Relaxed point defects in SnB2O4 (Pbcn)

Each is one defect in a periodic cell, named by the atoms that it adds and removes. Nearby atoms may have rearranged, and its site needn't be the most stable one. Unless it was free, the lattice is the bulk crystal's, which may come from another functional.

Be in place of one B atom (B31BeO64Sn16, charge -1), loosely relaxed in r2SCAN:
112
Lattice="0 8.8403 -5.8652 0 -8.8403 -5.8652 -12.4592 0 0" pbc="T T T"
O -7.479 0.128 -11.459
B -8.663 0.612 -10.943
O -9.751 -0.252 -10.76
Sn -12.431 1.034 -10.354
Sn -6.229 -1.213 -10.274
O -3.535 -2.495 -9.803
O -2.701 -0.288 -9.819
O -3.537 1.921 -9.802
B -2.485 -1.633 -9.561
B -3.746 0.575 -9.561
B -2.486 2.784 -9.558
O -1.28 -2.036 -9.092
O -4.952 0.163 -9.097
O -1.275 2.379 -9.105
O -11.159 2.024 -8.555
O -7.503 -4.631 -8.459
O -11.194 -2.425 -8.508
O -7.489 -0.219 -8.517
O -7.508 4.222 -8.485
B -9.984 -2.826 -8.054
B -8.71 -0.613 -8.083
B -9.958 1.606 -8.09
B -8.717 -5.036 -8.014
B -8.717 3.815 -8.023
O -9.756 0.252 -7.851
O -9.77 -4.172 -7.788
O -8.93 -1.963 -7.837
O -8.924 2.466 -7.779
O -9.752 4.679 -7.73
Sn -0.036 -1.043 -7.365
Sn -6.212 1.16 -7.381
Sn -0.013 3.352 -7.4
Sn -6.251 -3.238 -7.287
Sn -6.196 5.569 -7.343
Sn -12.407 -5.479 -7.202
O -3.591 -6.374 -6.886
O -2.692 0.242 -6.879
O -3.53 2.45 -6.869
O -2.69 4.659 -6.859
O -3.527 6.868 -6.866
O -2.716 -4.172 -6.843
O -3.547 -1.959 -6.846
B -2.538 -7.232 -6.638
B -3.783 -5.02 -6.623
B -2.488 -2.822 -6.613
B -3.751 -0.607 -6.621
B -2.472 1.592 -6.637
B -3.742 3.798 -6.616
B -2.474 6.01 -6.619
O -1.351 -6.825 -6.155
O -4.991 -4.609 -6.172
O -1.273 -2.407 -6.188
O -4.958 -0.179 -6.178
O -1.259 2.002 -6.203
O -4.95 4.206 -6.161
O -1.269 6.425 -6.168
O -11.304 -6.437 -5.622
O -11.17 -1.959 -5.554
O -7.493 0.254 -5.565
O -11.184 2.438 -5.558
O -11.166 6.816 -5.58
O -7.512 -4.147 -5.527
O -7.496 4.606 -5.541
B -8.729 -3.693 -5.065
B -9.961 -1.505 -5.142
B -8.702 0.682 -5.132
B -9.982 2.862 -5.109
B -8.702 5.041 -5.107
B -9.958 7.249 -5.132
Be -9.981 -5.968 -5.024
O -8.863 -2.302 -4.925
O -9.785 -0.146 -4.921
O -8.904 2.029 -4.875
O -9.777 4.211 -4.85
O -8.896 6.394 -4.885
O -8.824 -6.933 -4.763
O -9.761 -4.479 -4.73
Sn -6.348 -5.593 -4.398
Sn -12.359 -3.371 -4.396
Sn -6.252 -1.142 -4.397
Sn -12.441 1.058 -4.367
Sn -6.236 3.248 -4.362
Sn -12.436 5.443 -4.385
O -2.711 -4.708 -3.924
O -3.528 -2.497 -3.916
O -2.701 -0.286 -3.943
O -3.541 1.928 -3.944
O -2.706 4.135 -3.939
B -3.756 -3.846 -3.67
B -2.476 -1.633 -3.681
B -3.747 0.579 -3.686
B -2.482 2.783 -3.698
B -3.751 4.997 -3.684
O -1.276 2.38 -3.256
O -4.964 -4.242 -3.2
O -1.268 -2.03 -3.216
O -4.954 0.178 -3.217
O -4.958 4.6 -3.219
O -7.513 -0.186 -2.657
O -11.173 -2.417 -2.631
O -11.175 2.02 -2.649
B -9.968 -2.823 -2.161
B -8.716 -0.607 -2.194
B -9.982 1.598 -2.173
O -8.914 -1.959 -1.953
O -9.774 0.242 -1.954
O -8.93 2.454 -1.907
Sn -0.008 -1.062 -1.463
Sn -6.254 1.144 -1.413
O -2.727 0.255 -1.039
B -3.752 -0.622 -0.765
O -4.955 -0.226 -0.289
